Relaxed structures: Pnma Ir3Si4(100) on Pm-3m RuAl(100)

3 cells of Ir3Si4(100) on 7 of RuAl(100), with [011] along [012]; the film is strained by +1.2% and −4.3% in the plane and +1.1% along its normal. The learned potential PET-MAD placed the film on the substrate, for up to three pairs of terminations. DFT then relaxed up to 6 Å on each side of the interface, with the rest of the substrate held and the rest of the film rigid, and the same atoms of each slab alone.

The interface (28 Al, 36 Ir, 28 Ru and 48 Si atoms), relaxed in r2SCAN+rVV10:
140
Lattice="2.9786 5.9573 0 -8.9359 2.9786 0 0 0 43.2" pbc="T T F"
Al -4.467 1.49 6.869
Al -1.488 1.49 6.869
Al -7.446 4.469 6.869
Al -4.467 4.469 6.869
Al -1.488 4.469 6.869
Al 1.49 4.469 6.869
Al -4.467 7.448 6.869
Ru -5.957 2.977 8.135
Ru -2.978 2.977 8.135
Ru 0.001 2.977 8.135
Ru -5.957 5.956 8.135
Ru -2.978 5.956 8.135
Ru 0.001 5.956 8.135
Ru -5.957 8.934 8.135
Al -4.467 1.489 9.692
Al -1.488 1.489 9.692
Al -7.445 4.468 9.692
Al -4.467 4.468 9.692
Al -1.488 4.468 9.692
Al 1.491 4.468 9.692
Al -4.467 7.446 9.692
Ru 0 0 11.142
Ru -5.957 2.978 11.142
Ru -2.978 2.978 11.142
Ru 0 2.978 11.142
Ru -5.957 5.957 11.142
Ru -2.978 5.957 11.142
Ru 0 5.957 11.142
Al -4.47 1.494 12.632
Al -1.5 1.491 12.635
Al -7.452 4.47 12.633
Al -4.468 4.471 12.629
Al -1.497 4.459 12.629
Al 1.478 4.467 12.63
Al -4.467 7.447 12.628
Ru -0.009 0.003 14.102
Ru -5.955 2.982 14.137
Ru -2.992 2.983 14.137
Ru -0.014 2.983 14.14
Ru -0.035 5.944 14.129
Ru -5.967 5.956 14.113
Ru -2.976 5.961 14.127
Al -1.546 1.463 15.549
Al -4.439 7.461 15.535
Al -4.441 1.521 15.621
Al -7.469 4.444 15.566
Al -4.483 4.457 15.569
Al -1.545 4.476 15.621
Al 1.481 4.504 15.559
Ru -6.003 5.981 17.045
Ru -8.876 2.985 17.087
Ru -0.047 3.007 17.114
Ru -3.009 6.021 17.099
Ru -3.028 2.995 17.246
Ru 0 5.92 17.177
Ru -5.948 2.992 17.293
Si -1.428 1.427 18.145
Si -7.425 4.644 18.327
Si -4.492 4.638 18.261
Si -4.584 7.358 18.307
Si -1.536 7.079 18.561
Si 0.525 4.284 18.999
Ir -8.323 3.041 19.885
Ir -4.215 2.999 19.875
Ir -1.33 3.055 19.883
Ir -6.335 6.307 19.855
Ir -3.398 5.95 19.955
Ir 0.505 6.418 20.006
Si -6.29 2.236 20.759
Si 0.662 2.237 20.814
Si -1.347 5.207 20.803
Si 2.059 5.166 21.48
Si -4.909 5.117 21.559
Si -2.818 2.179 21.677
Ir -4.952 3 22.652
Ir -7.886 3.312 22.709
Ir -0.953 3.309 22.718
Ir 0.015 5.949 22.726
Ir -6.963 6.012 22.662
Ir -2.941 6.294 22.732
Si -1.021 1.106 23.287
Si -3.033 4.114 23.288
Si -5.016 7.081 23.271
Si -6.315 4.196 24.309
Si 0.636 4.196 24.309
Si -1.35 7.175 24.309
Si -8.538 2.902 25.068
Si -1.588 2.902 25.068
Si -3.574 5.881 25.068
Ir -3.97 3.522 25.426
Ir -5.956 6.5 25.426
Ir 0.994 6.5 25.426
Ir -6.912 3.877 26.619
Ir 0.038 3.878 26.619
Ir -1.947 6.856 26.619
Si -0.36 1.517 26.982
Si -2.346 4.495 26.982
Si -4.332 7.474 26.982
Si -4.574 3.206 27.738
Si -6.559 6.185 27.738
Si 0.391 6.185 27.738
Si -7.873 3.322 28.745
Si -0.923 3.322 28.745
Si -2.909 6.301 28.745
Ir -1.029 1.136 29.34
Ir -3.015 4.115 29.34
Ir -5.001 7.093 29.34
Ir -3.939 1.429 29.381
Ir -5.925 4.407 29.381
Ir 1.025 4.407 29.381
Si -6.025 2.261 30.423
Si 0.925 2.261 30.423
Si -1.061 5.24 30.423
Si -2.55 2.259 31.153
Si -4.536 5.237 31.153
Si 2.414 5.237 31.153
Ir -0.469 1.44 32.176
Ir -6.498 4.106 32.216
Ir 0.452 4.106 32.216
Ir -2.454 4.419 32.176
Ir -1.534 7.085 32.216
Ir -4.44 7.397 32.176
Si -4.399 3.319 32.834
Si -6.385 6.298 32.834
Si 0.566 6.298 32.834
Si -8.093 3.196 33.842
Si -1.143 3.196 33.842
Si -3.129 6.175 33.842
Si -3.845 1.536 34.597
Si -5.831 4.514 34.597
Si 1.119 4.514 34.597
Ir -1.577 0.895 34.945
Ir -3.562 3.874 34.945
Ir -5.548 6.853 34.945
Ir -7.369 3.51 36.012
Ir -0.419 3.51 36.012
Ir -2.405 6.489 36.012
Si -5.178 2.816 36.401
Si -7.164 5.794 36.401
Si -0.214 5.794 36.401

The strained slab of Pnma Ir3Si4(100) alone (36 Ir and 48 Si atoms), relaxed in r2SCAN+rVV10:
84
Lattice="2.9786 5.9573 0 -8.9359 2.9786 0 0 0 32" pbc="T T F"
Si -0.918 1.241 6.962
Si -2.903 4.22 6.962
Si -4.889 7.198 6.962
Si -6.511 4.129 7.828
Si 0.439 4.129 7.828
Si -1.547 7.108 7.828
Ir -8.461 3.016 8.496
Ir -1.511 3.016 8.496
Ir -4.45 3.319 8.535
Ir -3.496 5.994 8.496
Ir -6.436 6.298 8.535
Ir 0.514 6.298 8.535
Si -6.379 2.198 9.528
Si 0.571 2.198 9.528
Si -1.415 5.177 9.528
Si -2.95 2.174 10.267
Si -4.935 5.153 10.267
Si 2.015 5.153 10.267
Ir -5.036 3.001 11.351
Ir -7.957 3.312 11.381
Ir -1.007 3.312 11.381
Ir -7.022 5.98 11.351
Ir -0.072 5.98 11.351
Ir -2.993 6.29 11.381
Si -1.107 1.121 11.953
Si -3.093 4.099 11.953
Si -5.079 7.078 11.953
Si -6.38 4.208 12.976
Si 0.57 4.208 12.976
Si -1.416 7.187 12.976
Si -8.604 2.914 13.736
Si -1.654 2.914 13.736
Si -3.639 5.893 13.736
Ir -4.036 3.534 14.094
Ir -6.021 6.512 14.094
Ir 0.929 6.512 14.094
Ir -6.977 3.89 15.287
Ir -0.027 3.89 15.287
Ir -2.013 6.868 15.287
Si -0.426 1.529 15.649
Si -2.412 4.508 15.649
Si -4.397 7.486 15.649
Si -4.639 3.218 16.405
Si -6.625 6.197 16.405
Si 0.326 6.197 16.405
Si -7.938 3.334 17.412
Si -0.988 3.334 17.412
Si -2.974 6.313 17.412
Ir -1.095 1.148 18.007
Ir -4.004 1.441 18.048
Ir -3.08 4.127 18.007
Ir -5.99 4.42 18.048
Ir 0.96 4.42 18.048
Ir -5.066 7.106 18.007
Si -6.091 2.273 19.09
Si 0.86 2.273 19.09
Si -1.126 5.252 19.09
Si -2.615 2.271 19.82
Si -4.601 5.25 19.82
Si 2.349 5.25 19.82
Ir -0.534 1.452 20.844
Ir -2.52 4.431 20.844
Ir -4.505 7.409 20.844
Ir -6.563 4.118 20.884
Ir 0.387 4.118 20.884
Ir -1.599 7.097 20.884
Si -4.464 3.331 21.501
Si -6.45 6.31 21.501
Si 0.5 6.31 21.501
Si -8.159 3.209 22.509
Si -1.208 3.209 22.509
Si -3.194 6.187 22.509
Si -3.911 1.548 23.264
Si -5.897 4.526 23.264
Si 1.054 4.526 23.264
Ir -1.642 0.908 23.612
Ir -3.628 3.886 23.612
Ir -5.613 6.865 23.612
Ir -7.434 3.523 24.68
Ir -0.484 3.523 24.68
Ir -2.47 6.501 24.68
Si -5.244 2.828 25.068
Si -7.23 5.806 25.068
Si -0.279 5.806 25.068

The interface (28 Al, 36 Ir, 28 Ru and 48 Si atoms), relaxed in r2SCAN+rVV10:
140
Lattice="2.9786 5.9573 0 -8.9359 2.9786 0 0 0 43.2" pbc="T T F"
Al -4.467 1.49 6.678
Al -1.488 1.49 6.678
Al -7.446 4.469 6.678
Al -4.467 4.469 6.678
Al -1.488 4.469 6.678
Al 1.49 4.469 6.678
Al -4.467 7.448 6.678
Ru -5.957 2.977 7.944
Ru -2.978 2.977 7.944
Ru 0.001 2.977 7.944
Ru -5.957 5.956 7.944
Ru -2.978 5.956 7.944
Ru 0.001 5.956 7.944
Ru -5.957 8.934 7.944
Al -4.467 1.489 9.502
Al -1.488 1.489 9.502
Al -7.445 4.468 9.502
Al -4.467 4.468 9.502
Al -1.488 4.468 9.502
Al 1.491 4.468 9.502
Al -4.467 7.446 9.502
Ru 0 0 10.951
Ru -5.957 2.978 10.951
Ru -2.978 2.978 10.951
Ru 0 2.978 10.951
Ru -5.957 5.957 10.951
Ru -2.978 5.957 10.951
Ru 0 5.957 10.951
Al -1.484 1.492 12.435
Al -7.452 4.476 12.439
Al -4.475 4.461 12.433
Al -1.498 4.465 12.438
Al 1.492 4.466 12.438
Al -1.501 7.434 12.435
Al -4.479 7.455 12.433
Ru -0.016 0.013 13.932
Ru -2.996 2.949 13.925
Ru -5.977 2.984 13.926
Ru 0.004 2.988 13.944
Ru 0.01 5.941 13.931
Ru -5.954 5.965 13.948
Ru -3.019 5.956 13.916
Al -1.551 4.459 15.296
Al -1.522 7.405 15.323
Al -1.452 1.477 15.417
Al -4.492 4.446 15.393
Al 1.53 4.449 15.444
Al -7.436 4.517 15.369
Al -4.515 7.492 15.386
Ru -0.034 5.875 16.833
Ru -3.02 2.904 16.852
Ru -5.986 2.966 16.878
Ru -3.069 5.991 16.925
Ru 0.009 0.095 16.98
Ru -0.006 3.006 16.959
Ru -5.825 6.029 17.051
Si -1.602 4.467 17.878
Si -7.334 4.566 18.039
Si -4.532 1.575 18.128
Ir -4.447 4.305 18.699
Ir 1.777 4.523 18.708
Ir -2.175 1.153 18.861
Ir -3.22 6.679 19.748
Ir -8.552 3.672 19.863
Si -6.117 3.121 19.962
Si 0.59 3.13 20.13
Ir -1.764 3.819 20.059
Si -0.914 6.124 20.203
Si -6.101 7.364 20.817
Si -4.008 4.468 20.965
Si -1.874 1.522 21.107
Si -7.549 4.298 21.869
Si -2.594 7.36 21.875
Si -0.636 4.349 22.033
Ir -4.606 6.301 22.549
Ir 1.435 3.493 22.59
Ir -5.481 3.576 22.613
Ir -0.519 6.544 22.627
Ir -0.544 0.203 22.659
Ir -2.584 3.276 22.731
Si -2.525 5.466 23.641
Si -4.413 8.406 23.641
Si -0.492 2.387 23.657
Si -3.979 2.425 24.414
Si -5.965 5.403 24.414
Si 0.985 5.403 24.414
Ir -0.035 0.564 25.499
Ir -6.067 3.259 25.458
Ir 0.883 3.259 25.458
Ir -2.021 3.542 25.499
Ir -1.103 6.238 25.458
Ir -4.007 6.521 25.499
Si -2.129 1.357 26.094
Si -4.115 4.335 26.094
Si -6.101 7.314 26.094
Si -7.422 4.456 27.1
Si -0.471 4.456 27.1
Si -2.457 7.435 27.1
Si -2.695 3.162 27.86
Si -4.681 6.14 27.86
Si 2.269 6.14 27.86
Ir -5.077 3.781 28.218
Ir 1.873 3.781 28.218
Ir -0.113 6.76 28.218
Ir -8.019 4.137 29.411
Ir -1.069 4.137 29.411
Ir -3.054 7.116 29.411
Si -1.467 1.776 29.773
Si -3.453 4.755 29.773
Si -5.439 7.734 29.773
Si -5.681 3.466 30.529
Si 1.27 3.466 30.529
Si -0.716 6.444 30.529
Si -0.038 0.585 31.547
Si -2.024 3.564 31.547
Si -4.01 6.543 31.547
Ir -2.125 1.376 32.128
Ir -5.04 1.694 32.13
Ir -4.11 4.355 32.128
Ir -7.026 4.673 32.13
Ir -0.075 4.673 32.13
Ir -6.096 7.333 32.128
Si -7.131 2.517 33.226
Si -0.181 2.517 33.226
Si -2.167 5.496 33.226
Si -3.717 2.494 33.988
Si -5.703 5.473 33.988
Si 1.247 5.473 33.988
Ir -1.643 1.681 34.994
Ir -7.657 4.333 34.955
Ir -0.707 4.333 34.955
Ir -3.628 4.66 34.994
Ir -2.693 7.312 34.955
Ir -5.614 7.638 34.994
Si -5.577 3.534 35.661
Si 1.373 3.534 35.661
Si -0.613 6.513 35.661
Si -0.212 0.492 36.572
Si -2.198 3.471 36.572
Si -4.184 6.449 36.572

The strained slab of Pnma Ir3Si4(100) alone (36 Ir and 48 Si atoms), relaxed in r2SCAN+rVV10:
84
Lattice="2.9786 5.9573 0 -8.9359 2.9786 0 0 0 32" pbc="T T F"
Si -0.131 4.708 6.847
Si -4.656 1.929 7.015
Si -6.916 4.914 6.962
Ir -4.701 4.226 7.349
Ir -2.528 0.957 7.368
Ir 2.112 4.253 7.353
Ir -8.512 3.781 8.388
Ir -3.414 6.795 8.393
Ir -1.666 3.799 8.462
Si -6.228 3.162 8.731
Si 0.646 3.144 8.757
Si -1.194 6.109 8.78
Si -1.952 1.486 9.534
Si -3.971 4.496 9.532
Si -5.962 7.438 9.488
Si -7.669 4.329 10.486
Si -0.73 4.328 10.531
Si -2.685 7.326 10.512
Ir 1.361 3.538 11.126
Ir -5.577 3.558 11.131
Ir -0.602 6.517 11.144
Ir -0.658 0.25 11.203
Ir -2.661 3.238 11.206
Ir -4.648 6.243 11.177
Si -0.568 2.411 12.209
Si -2.563 5.406 12.207
Si -4.531 8.39 12.203
Si -4.057 2.415 12.957
Si -6.043 5.394 12.957
Si 0.907 5.394 12.957
Ir -0.113 0.554 14.041
Ir -6.145 3.249 14
Ir 0.805 3.249 14
Ir -2.099 3.533 14.041
Ir -1.181 6.228 14
Ir -4.085 6.511 14.041
Si -2.207 1.347 14.637
Si -4.193 4.325 14.637
Si -6.178 7.304 14.637
Si -7.499 4.446 15.643
Si -0.549 4.446 15.643
Si -2.535 7.425 15.643
Si -2.773 3.152 16.402
Si -4.759 6.13 16.402
Si 2.192 6.13 16.402
Ir -5.155 3.771 16.761
Ir 1.795 3.771 16.761
Ir -0.191 6.75 16.761
Ir -8.097 4.127 17.954
Ir -1.146 4.127 17.954
Ir -3.132 7.106 17.954
Si -1.545 1.766 18.316
Si -3.531 4.745 18.316
Si -5.517 7.724 18.316
Si -5.758 3.456 19.072
Si 1.192 3.456 19.072
Si -0.794 6.434 19.072
Si -0.116 0.576 20.09
Si -2.102 3.554 20.09
Si -4.087 6.533 20.09
Ir -2.202 1.366 20.671
Ir -4.188 4.345 20.671
Ir -7.103 4.663 20.673
Ir -0.153 4.663 20.673
Ir -6.174 7.324 20.671
Ir -2.139 7.641 20.673
Si -7.209 2.507 21.769
Si -0.259 2.507 21.769
Si -2.244 5.486 21.769
Si -3.795 2.485 22.531
Si -5.781 5.463 22.531
Si 1.17 5.463 22.531
Ir -1.72 1.671 23.537
Ir -7.735 4.324 23.498
Ir -0.784 4.324 23.498
Ir -3.706 4.65 23.537
Ir -2.77 7.302 23.498
Ir -5.692 7.629 23.537
Si -5.655 3.525 24.203
Si 1.295 3.525 24.203
Si -0.691 6.503 24.203
Si -0.29 0.482 25.114
Si -2.276 3.461 25.114
Si -4.262 6.439 25.114
